Relaxed point defects in Na5GdMo4O16 (I41/a)

Each is one defect in a periodic cell, named by the atoms that it adds and removes. Nearby atoms may have rearranged, and its site needn't be the most stable one. Unless it was free, the lattice is the bulk crystal's, which may come from another functional.

One interstitial Na atom (Gd2Mo8Na11O32, net moment 15 μB), relaxed in r2SCAN with the lattice free:
53
Lattice="5.6503 -5.6811 5.6962 5.8021 5.8304 5.6943 -5.6502 5.6793 5.6943" pbc="T T T"
O 2.357 0.727 2.96
O -0.435 1.13 3.152
Mo 1.021 0.741 4.085
Na 2.371 4.201 4.629
O 0.971 -0.817 4.998
O 1.312 2.118 5.171
O -1.232 3.551 5.171
O 3.985 -2.521 5.423
O 3.984 0.518 5.778
O -3.901 5.153 5.778
O 4.116 3.317 6.037
O 1.059 4.886 6.394
Na 2.339 -1.524 6.768
Mo 3.783 1.83 6.939
Mo -3.702 3.839 6.938
Na 5.694 -2.848 7.106
Gd 0.041 2.835 7.108
Mo 1.085 6.466 7.267
Na 7.251 0.544 7.615
Na 4.276 5.275 7.617
O 2.16 1.898 7.72
O -2.079 3.768 7.72
O 5.118 1.609 8.102
O 6.414 4.211 8.1
O -0.4 6.752 8.183
O 2.375 6.508 8.465
O 3.372 -0.735 8.657
O 6.163 -1.145 8.845
O -0.602 1.532 9.04
O 0.678 4.134 9.042
O 7.858 1.987 9.302
O 3.678 3.832 9.303
Na 1.637 0.657 9.52
Na -1.559 5.01 9.519
Mo 4.71 -0.754 9.78
Gd 5.767 2.911 10
Mo 9.448 1.861 10.149
Mo 2.085 3.954 10.148
Na 3.512 7.295 10.326
Na 0.459 6.881 10.368
Na -0.219 10.291 10.378
O 4.768 0.803 10.694
O 1.746 2.504 11.115
O 9.516 0.439 11.206
O 2.018 5.378 11.204
O 1.763 8.184 11.728
O 7.026 2.185 11.897
O 4.511 3.634 11.899
O 4.828 6.611 12.088
Na 3.391 1.508 12.457
Mo 4.795 5.033 12.967
O 6.277 4.746 13.886
O 3.5 4.993 14.158
